Relaxed structures: I-42m Cu2ZnGeS4(001) on P4/nmm SnO(001)

1 cell of Cu2ZnGeS4(001) on 2 of SnO(001), with [100] along [110]; the film is strained by +2.1% and +2.1% in the plane and −2.6% along its normal. The learned potential PET-MAD placed the film on the substrate, for up to three pairs of terminations. DFT then relaxed up to 6 Å on each side of the interface, with the rest of the substrate held and the rest of the film rigid, and the same atoms of each slab alone.

The strained slab of I-42m Cu2ZnGeS4(001) alone (10 Cu, 5 Ge, 20 S and 5 Zn atoms), relaxed in r2SCAN+rVV10:
40
Lattice="3.7972 3.7972 0 -3.7972 3.7972 0 0 0 38.4" pbc="T T F"
Cu 1.927 1.995 7.28
S -0.164 1.903 7.523
S 0.221 5.884 7.523
Zn 0.029 3.893 8.848
Ge 0.029 0.096 8.882
S -1.932 3.902 10.213
S 1.99 3.886 10.213
Cu -1.868 1.995 11.464
Cu 1.93 1.995 11.472
S 0.033 2.059 12.729
S 0.029 5.731 12.729
Zn 0.027 0.098 14.047
Ge 0.027 3.895 14.047
S -1.81 3.893 15.365
S 1.863 3.896 15.366
Cu -1.869 1.997 16.622
Cu 1.93 1.995 16.624
S 0.03 1.934 17.883
S 0.033 5.857 17.883
Ge 0.027 0.098 19.201
Zn 0.027 3.895 19.2
S -1.934 3.896 20.52
S 1.988 3.893 20.518
Cu -1.867 1.995 21.777
Cu 1.929 1.997 21.776
S 0.033 2.059 23.037
S 0.029 5.731 23.037
Zn 0.027 0.098 24.354
Ge 0.027 3.895 24.354
S -1.81 3.893 25.672
S 1.863 3.896 25.674
Cu -1.864 1.996 26.947
Cu 1.933 1.996 26.924
S 0.045 1.945 28.187
S 0.022 5.86 28.189
Ge 0.027 0.105 29.517
Zn 0.028 3.9 29.56
S -1.967 3.711 30.87
S 2.021 4.093 30.87
Cu 1.912 2.005 31.097
